Relaxed surfaces of Ag7Ga3Mg2 (P-3m1)

Miller indices refer to the conventional cell with roughly a = 4.6 Å, c = 11.2 Å. A slab's termination, or an adsorbate's site, needn't be the most stable one. Unless it was free, the lattice is the bulk crystal's, which may come from another functional.

A (11-20) slab (28 Ag, 12 Ga and 8 Mg atoms), relaxed in RPBE with the first 24 atoms held:
48
Lattice="8.1373 0 0 0 11.5412 0 0 0 21.4471" pbc="T T F"
Ag 4.069 0 9.549
Ag 6.781 0.99 9.549
Ga 1.356 1.911 9.549
Ag 4.069 2.888 9.549
Mg 6.781 3.863 9.549
Ag 1.356 4.791 9.549
Ga 4.069 5.771 9.549
Ag 6.781 6.751 9.549
Mg 1.356 7.679 9.549
Ag 4.069 8.653 9.549
Ga 6.781 9.631 9.549
Ag 1.356 10.551 9.549
Ag 0 0 11.898
Ag 2.712 0.99 11.898
Ga 5.425 1.911 11.898
Ag 0 2.888 11.898
Mg 2.712 3.863 11.898
Ag 5.425 4.791 11.898
Ga 0 5.771 11.898
Ag 2.712 6.751 11.898
Mg 5.425 7.679 11.898
Ag 0 8.653 11.898
Ga 2.712 9.631 11.898
Ag 5.425 10.551 11.898
Ag 0 0 7.113
Ga 5.437 1.884 7.056
Mg 2.711 3.87 7.091
Ag 5.471 4.757 7.14
Ga 0 5.771 7.096
Ag 2.666 6.784 7.14
Mg 5.426 7.671 7.091
Ga 2.701 9.657 7.056
Ag 2.758 0.974 7.159
Ag 8.084 2.924 7.153
Ag 0.053 8.617 7.153
Ag 5.38 10.567 7.159
Ag 4.069 0 14.334
Ag 6.826 0.974 14.288
Ag 4.016 2.924 14.294
Ag 1.403 4.757 14.307
Ag 6.735 6.784 14.307
Ag 4.122 8.617 14.294
Ag 1.311 10.567 14.288
Ga 1.368 1.884 14.391
Mg 6.78 3.87 14.356
Ga 4.069 5.771 14.351
Mg 1.357 7.671 14.356
Ga 6.769 9.657 14.391

A (11-20) slab with O added as an adsorbate (28 Ag, 12 Ga, 8 Mg and 1 O atoms), relaxed in RPBE with the first 24 atoms held:
49
Lattice="8.1373 0 0 0 11.5412 0 0 0 21.4471" pbc="T T F"
Ga 5.437 1.884 5.806
Mg 2.711 3.87 5.841
Ga 0 5.771 5.846
Mg 5.426 7.671 5.841
Ga 2.701 9.657 5.806
Ag 0 0 5.863
Ag 2.758 0.974 5.909
Ag 8.084 2.924 5.903
Ag 5.471 4.757 5.89
Ag 2.666 6.784 5.89
Ag 0.053 8.617 5.903
Ag 5.38 10.567 5.909
Ag 4.069 0 8.299
Ag 6.781 0.99 8.299
Ga 1.356 1.911 8.299
Ag 4.069 2.888 8.299
Mg 6.781 3.863 8.299
Ag 1.356 4.791 8.299
Ga 4.069 5.771 8.299
Ag 6.781 6.751 8.299
Mg 1.356 7.679 8.299
Ag 4.069 8.653 8.299
Ga 6.781 9.631 8.299
Ag 1.356 10.551 8.299
Ag 5.537 4.773 10.635
Ag 0.01 8.782 10.578
Ga 2.707 9.852 10.611
Ag 5.538 10.478 10.644
Ag 0.113 0.173 10.694
Ga 5.604 1.937 10.706
Mg 2.802 4.09 10.687
Ag 2.901 1.22 10.761
Ag 0.122 3.091 10.764
Ga 0.007 5.926 10.802
Mg 5.472 7.608 10.791
Ag 2.614 7.01 10.864
Ag 3.91 8.912 12.897
Ag 4.286 3.089 12.994
Ag 1.782 11.081 12.986
Ag 4.586 0.205 13.144
Ag 7.178 1.51 13.147
Ag 1.576 5.013 13.123
Ga 4.124 5.873 13.075
Mg 6.9 4.413 13.186
Mg 1.142 7.943 13.229
Ga 6.967 10.341 13.157
Ga 1.643 2.252 13.268
Ag 6.217 7.218 13.667
O 7.758 8.873 13.99

A (11-20) slab (28 Ag, 12 Ga and 8 Mg atoms), relaxed in RPBE with the first 24 atoms held:
48
Lattice="8.1373 0 0 0 11.5412 0 0 0 21.4471" pbc="T T F"
Ga 5.437 1.884 5.806
Mg 2.711 3.87 5.841
Ga 0 5.771 5.846
Mg 5.426 7.671 5.841
Ga 2.701 9.657 5.806
Ag 0 0 5.863
Ag 2.758 0.974 5.909
Ag 8.084 2.924 5.903
Ag 5.471 4.757 5.89
Ag 2.666 6.784 5.89
Ag 0.053 8.617 5.903
Ag 5.38 10.567 5.909
Ag 4.069 0 8.299
Ag 6.781 0.99 8.299
Ga 1.356 1.911 8.299
Ag 4.069 2.888 8.299
Mg 6.781 3.863 8.299
Ag 1.356 4.791 8.299
Ga 4.069 5.771 8.299
Ag 6.781 6.751 8.299
Mg 1.356 7.679 8.299
Ag 4.069 8.653 8.299
Ga 6.781 9.631 8.299
Ag 1.356 10.551 8.299
Ag 0.159 0.24 10.639
Ag 2.905 1.141 10.725
Ag 0.115 3.13 10.74
Mg 2.841 4.007 10.702
Ag 5.554 4.957 10.694
Ag 2.817 6.888 10.692
Mg 5.532 7.835 10.712
Ag 0.093 8.86 10.724
Ga 2.833 9.785 10.71
Ag 5.586 10.717 10.678
Ga 5.582 2.066 10.789
Ga 0.104 5.965 10.852
Ag 1.49 10.745 13.025
Ag 4.298 0.18 13.137
Ag 7.05 1.198 13.105
Ag 4.195 3.113 13.116
Ga 4.195 5.959 13.127
Mg 1.444 7.81 13.132
Ag 4.186 8.816 13.091
Ga 1.56 2.042 13.163
Mg 6.924 4.138 13.172
Ag 1.619 4.873 13.157
Ag 6.752 7.083 13.194
Ga 6.878 9.914 13.179

A (11-20) slab with CO added as an adsorbate (28 Ag, 1 C, 12 Ga, 8 Mg and 1 O atoms), relaxed in RPBE with the first 24 atoms held:
50
Lattice="8.1373 0 0 0 11.5412 0 0 0 21.4471" pbc="T T F"
Ga 5.437 1.884 5.806
Mg 2.711 3.87 5.841
Ga 0 5.771 5.846
Mg 5.426 7.671 5.841
Ga 2.701 9.657 5.806
Ag 0 0 5.863
Ag 2.758 0.974 5.909
Ag 8.084 2.924 5.903
Ag 5.471 4.757 5.89
Ag 2.666 6.784 5.89
Ag 0.053 8.617 5.903
Ag 5.38 10.567 5.909
Ag 4.069 0 8.299
Ag 6.781 0.99 8.299
Ga 1.356 1.911 8.299
Ag 4.069 2.888 8.299
Mg 6.781 3.863 8.299
Ag 1.356 4.791 8.299
Ga 4.069 5.771 8.299
Ag 6.781 6.751 8.299
Mg 1.356 7.679 8.299
Ag 4.069 8.653 8.299
Ga 6.781 9.631 8.299
Ag 1.356 10.551 8.299
Ag 8.12 0.035 10.623
Ag 2.715 0.985 10.71
Ga 5.441 1.904 10.743
Ag 0.025 2.928 10.696
Mg 2.744 3.86 10.692
Ag 5.445 4.793 10.699
Mg 5.434 7.667 10.655
Ag 5.431 10.54 10.704
Ga 8.132 5.789 10.803
Ag 2.685 6.759 10.764
Ag 0.02 8.661 10.752
Ga 2.719 9.644 10.756
Ag 4.165 8.588 13.032
Ag 1.255 10.633 13.026
Ag 6.824 0.968 13.074
Ag 4.046 2.885 13.098
Mg 6.802 3.867 13.138
Ag 1.464 4.706 13.106
Ga 4.083 5.724 13.133
Ag 6.661 6.8 13.098
Ag 4.065 11.509 13.124
Ga 1.365 1.895 13.159
Mg 1.338 7.677 13.19
Ga 6.753 9.679 13.168
C 1.457 7.711 15.462
O 1.515 7.738 16.607

A (11-20) slab with CO added as an adsorbate (28 Ag, 1 C, 12 Ga, 8 Mg and 1 O atoms), relaxed in RPBE with the first 24 atoms held:
50
Lattice="8.1373 0 0 0 11.5412 0 0 0 21.4471" pbc="T T F"
Ga 5.437 1.884 5.806
Mg 2.711 3.87 5.841
Ga 0 5.771 5.846
Mg 5.426 7.671 5.841
Ga 2.701 9.657 5.806
Ag 0 0 5.863
Ag 2.758 0.974 5.909
Ag 8.084 2.924 5.903
Ag 5.471 4.757 5.89
Ag 2.666 6.784 5.89
Ag 0.053 8.617 5.903
Ag 5.38 10.567 5.909
Ag 4.069 0 8.299
Ag 6.781 0.99 8.299
Ga 1.356 1.911 8.299
Ag 4.069 2.888 8.299
Mg 6.781 3.863 8.299
Ag 1.356 4.791 8.299
Ga 4.069 5.771 8.299
Ag 6.781 6.751 8.299
Mg 1.356 7.679 8.299
Ag 4.069 8.653 8.299
Ga 6.781 9.631 8.299
Ag 1.356 10.551 8.299
Ag 8.135 11.54 10.59
Ga 5.426 1.929 10.726
Ag 8.133 2.886 10.658
Mg 2.691 3.816 10.682
Ag 5.404 4.82 10.697
Ag 2.731 6.717 10.696
Mg 5.444 7.721 10.682
Ag 0.002 8.653 10.658
Ga 2.709 9.608 10.726
Ga 8.136 5.769 10.779
Ag 2.798 0.899 10.934
Ag 5.336 10.638 10.935
Ag 6.863 0.921 13.013
Ag 1.267 10.613 13.013
Ga 1.303 1.96 13.144
Ag 3.989 2.955 13.063
Mg 6.796 3.834 13.098
Ag 1.426 4.783 13.121
Ga 4.066 5.767 13.148
Ag 6.707 6.751 13.122
Mg 1.336 7.7 13.097
Ag 4.144 8.577 13.063
Ga 6.829 9.575 13.145
Ag 4.065 11.537 13.46
C 4.049 11.529 15.628
O 4.027 11.519 16.773
